Relaxed crystal structures

Ti3SiN (Cmcm), relaxed in revTPSS:
{"group": "Cmcm", "cell": {"a": 3.113, "b": 10.306, "c": 8.043}, "sites": [["Ti", "4c", 0, 0.0498, 0.25], ["Ti", "8f", 0, 0.3694, 0.0474], ["Si", "4c", 0, 0.7467, 0.25], ["N", "4a", 0, 0, 0]]}
